Relaxed structures: Pm-3m LuPd(110) on P63mc AlN(10-10)

6 cells of LuPd(110) on 6 of AlN(10-10), with [1-10] along [1-210]; the film is strained by −2.4% and −3.1% in the plane and +3.1% along its normal. The learned potential PET-MAD placed the film on the substrate, for up to three pairs of terminations. DFT then relaxed up to 6 Å on each side of the interface, with the rest of the substrate held and the rest of the film rigid, and the same atoms of each slab alone.

The interface (84 Al, 30 Lu, 84 N and 30 Pd atoms), relaxed in r2SCAN+rVV10:
228
Lattice="9.3047 0 0 0 9.9436 0 0 0 43.2" pbc="T T F"
N 3.1 3.088 6.984
N 6.202 3.088 6.984
N 9.303 3.088 6.984
N 3.1 8.06 6.984
N 6.202 8.06 6.984
N 9.303 8.06 6.984
Al 3.099 4.838 7.18
Al 6.2 4.838 7.18
Al 9.302 4.838 7.18
Al 3.099 9.81 7.18
Al 6.2 9.81 7.18
Al 9.302 9.81 7.18
N 1.548 0.605 7.813
N 4.65 0.605 7.813
N 7.751 0.605 7.813
Al 1.55 2.504 7.75
Al 4.652 2.504 7.75
Al 7.753 2.504 7.75
N 1.548 5.576 7.813
N 4.65 5.576 7.813
N 7.751 5.576 7.813
Al 1.55 7.476 7.75
Al 4.652 7.476 7.75
Al 7.753 7.476 7.75
N 1.55 3.065 9.623
N 4.651 3.065 9.623
N 7.753 3.065 9.623
N 1.55 8.037 9.623
N 4.651 8.037 9.623
N 7.753 8.037 9.623
Al 1.55 4.949 9.659
Al 4.651 4.949 9.659
Al 7.753 4.949 9.659
Al 1.55 9.921 9.659
Al 4.651 9.921 9.659
Al 7.753 9.921 9.659
N 3.1 0.586 10.51
N 6.202 0.586 10.51
N 9.303 0.586 10.51
Al 3.1 2.49 10.506
Al 6.202 2.49 10.506
Al 9.304 2.49 10.506
N 3.1 5.558 10.51
N 6.202 5.558 10.51
N 9.303 5.558 10.51
Al 3.1 7.461 10.506
Al 6.202 7.461 10.506
Al 9.304 7.461 10.506
N 0 3.066 12.304
N 3.102 3.066 12.304
N 6.203 3.066 12.304
Al 0 4.963 12.304
Al 3.102 4.963 12.304
Al 6.203 4.963 12.304
N 0 8.038 12.304
N 3.102 8.038 12.304
N 6.203 8.038 12.304
Al 0 9.935 12.304
Al 3.102 9.935 12.304
Al 6.203 9.935 12.304
N 1.551 0.58 13.2
N 4.652 0.58 13.2
N 7.754 0.58 13.2
Al 1.551 2.478 13.2
Al 4.652 2.478 13.2
Al 7.754 2.478 13.2
N 1.551 5.552 13.2
N 4.652 5.552 13.2
N 7.754 5.552 13.2
Al 1.551 7.449 13.2
Al 4.652 7.449 13.2
Al 7.754 7.449 13.2
N 1.551 3.066 14.99
N 4.652 3.066 14.99
N 7.754 3.066 14.99
Al 1.551 4.963 14.99
Al 4.652 4.963 14.99
Al 7.754 4.963 14.99
N 1.551 8.038 14.99
N 4.652 8.038 14.99
N 7.754 8.038 14.99
Al 1.551 9.935 14.99
Al 4.652 9.935 14.99
Al 7.754 9.935 14.99
N 0 0.58 15.886
N 3.102 0.58 15.886
N 6.203 0.58 15.886
Al 0 2.478 15.886
Al 3.102 2.478 15.886
Al 6.203 2.478 15.886
N 0 5.552 15.886
N 3.102 5.552 15.886
N 6.203 5.552 15.886
Al 0 7.449 15.886
Al 3.102 7.449 15.886
Al 6.203 7.449 15.886
N 0 3.066 17.676
N 3.102 3.066 17.676
N 6.203 3.066 17.676
Al 0 4.963 17.676
Al 3.102 4.963 17.676
Al 6.203 4.963 17.676
N 0 8.038 17.676
N 3.102 8.038 17.676
N 6.203 8.038 17.676
Al 0 9.935 17.676
Al 3.102 9.935 17.676
Al 6.203 9.935 17.676
N 1.551 0.58 18.572
N 4.652 0.58 18.572
N 7.754 0.58 18.572
Al 1.551 2.478 18.572
Al 4.652 2.478 18.572
Al 7.754 2.478 18.572
N 1.551 5.552 18.572
N 4.652 5.552 18.572
N 7.754 5.552 18.572
Al 1.551 7.449 18.572
Al 4.652 7.449 18.572
Al 7.754 7.449 18.572
N 7.754 3.067 20.348
Al 1.54 4.969 20.346
Al 4.663 4.969 20.346
N 1.565 3.066 20.357
N 4.638 3.066 20.357
Al 7.754 4.976 20.374
N 1.558 8.048 20.373
N 4.645 8.048 20.373
N 7.754 8.043 20.366
Al 1.547 9.938 20.38
Al 4.657 9.938 20.38
Al 7.754 9.936 20.393
Al 0.009 2.459 21.207
Al 6.194 2.459 21.206
N 3.102 5.582 21.185
N 0.005 0.569 21.31
N 3.102 0.569 21.287
N 6.199 0.569 21.31
Al 3.102 2.462 21.271
N 0.008 5.574 21.257
N 6.196 5.574 21.257
Al 0.006 7.468 21.257
Al 3.102 7.472 21.287
Al 6.197 7.469 21.256
N 0.014 3.103 22.948
N 6.19 3.103 22.947
Al 3.101 4.999 22.922
N 3.102 3.101 23.072
Al 0.052 4.977 23.056
Al 6.153 4.977 23.056
N 3.102 8.028 23.143
N 6.208 8.046 23.068
N 9.3 8.045 23.069
Al 3.102 9.925 23.097
Al 0.019 0.024 23.177
Al 6.185 0.025 23.177
Al 7.753 2.573 23.765
Al 1.48 2.542 23.929
Al 4.724 2.542 23.927
N 1.623 5.504 23.936
N 4.58 5.504 23.935
N 7.755 5.466 23.919
Al 7.753 7.336 23.876
N 1.614 0.646 24.035
N 4.59 0.646 24.035
N 7.755 0.701 24.02
Al 1.504 7.39 24.024
Al 4.7 7.389 24.022
Lu 3.107 4.751 25.711
Lu 3.105 1.209 25.909
Lu 7.76 4.78 26.045
Pd 0.875 9.369 26.116
Pd 5.341 9.374 26.122
Lu 7.762 1.217 26.196
Pd 0.705 2.97 26.399
Pd 5.511 2.967 26.395
Pd 0.778 6.516 26.504
Pd 5.439 6.521 26.501
Lu 3.108 8.02 26.736
Lu 7.762 8.071 26.797
Lu 0.802 1.288 28.619
Lu 5.417 1.288 28.617
Pd 7.761 2.957 28.628
Pd 3.11 6.065 28.619
Pd 3.11 2.922 28.66
Lu 0.802 4.572 28.679
Lu 5.417 4.572 28.676
Pd 7.761 6.137 28.739
Lu 0.802 7.928 28.874
Lu 5.416 7.928 28.874
Pd 3.11 9.757 28.883
Pd 7.762 9.727 29
Lu 3.11 1.335 31.206
Lu 7.763 1.335 31.206
Pd 0.784 2.992 31.206
Pd 5.436 2.992 31.206
Lu 3.11 4.649 31.206
Lu 7.763 4.649 31.206
Pd 0.784 6.307 31.206
Pd 5.436 6.307 31.206
Lu 3.11 7.964 31.206
Lu 7.763 7.964 31.206
Pd 0.784 9.621 31.206
Pd 5.436 9.621 31.206
Lu 0.775 1.334 33.617
Lu 5.428 1.334 33.617
Lu 0.775 4.649 33.617
Lu 5.428 4.649 33.617
Lu 0.775 7.964 33.617
Lu 5.428 7.964 33.617
Pd 3.103 2.994 33.788
Pd 7.755 2.994 33.788
Pd 3.103 6.308 33.788
Pd 7.755 6.308 33.788
Pd 3.103 9.623 33.788
Pd 7.755 9.623 33.788
Pd 0.765 2.997 35.897
Pd 5.418 2.997 35.897
Pd 0.765 6.312 35.897
Pd 5.418 6.312 35.897
Pd 0.765 9.626 35.897
Pd 5.418 9.626 35.897
Lu 3.096 1.34 36.217
Lu 7.748 1.34 36.217
Lu 3.096 4.655 36.217
Lu 7.748 4.655 36.217
Lu 3.096 7.969 36.217
Lu 7.748 7.969 36.217

The strained slab of Pm-3m LuPd(110) alone (30 Lu and 30 Pd atoms), relaxed in r2SCAN+rVV10:
60
Lattice="9.3047 0 0 0 9.9436 0 0 0 23.04" pbc="T T F"
Lu 3.115 1.26 6.581
Lu 7.768 1.26 6.581
Lu 3.115 4.574 6.581
Lu 7.768 4.574 6.581
Lu 3.115 7.889 6.581
Lu 7.768 7.888 6.581
Pd 0.789 2.917 6.866
Pd 5.441 2.917 6.866
Pd 0.789 6.231 6.866
Pd 5.441 6.231 6.866
Pd 0.789 9.546 6.866
Pd 5.441 9.546 6.866
Pd 3.116 2.915 8.974
Pd 7.768 2.918 8.974
Pd 3.115 6.231 8.973
Pd 7.768 6.231 8.974
Pd 3.115 9.547 8.974
Pd 7.768 9.544 8.974
Lu 0.789 1.259 9.107
Lu 5.443 1.259 9.107
Lu 0.79 4.574 9.107
Lu 5.442 4.574 9.107
Lu 0.79 7.888 9.107
Lu 5.442 7.888 9.107
Lu 3.118 1.259 11.521
Lu 7.77 1.259 11.521
Pd 0.791 2.916 11.521
Pd 5.444 2.916 11.521
Lu 3.118 4.574 11.521
Lu 7.77 4.574 11.521
Pd 0.791 6.231 11.521
Pd 5.444 6.231 11.521
Lu 3.118 7.888 11.521
Lu 7.77 7.888 11.521
Pd 0.791 9.545 11.521
Pd 5.444 9.545 11.521
Lu 0.783 1.259 13.932
Lu 5.435 1.259 13.932
Lu 0.783 4.573 13.932
Lu 5.435 4.573 13.932
Lu 0.783 7.888 13.932
Lu 5.435 7.888 13.932
Pd 3.11 2.918 14.103
Pd 7.762 2.918 14.103
Pd 3.11 6.232 14.103
Pd 7.762 6.232 14.103
Pd 3.11 9.547 14.103
Pd 7.762 9.547 14.103
Pd 0.773 2.922 16.212
Pd 5.425 2.922 16.212
Pd 0.773 6.236 16.212
Pd 5.425 6.236 16.212
Pd 0.773 9.551 16.212
Pd 5.425 9.551 16.212
Lu 3.103 1.264 16.531
Lu 7.756 1.264 16.531
Lu 3.103 4.579 16.531
Lu 7.756 4.579 16.531
Lu 3.103 7.894 16.531
Lu 7.756 7.894 16.531
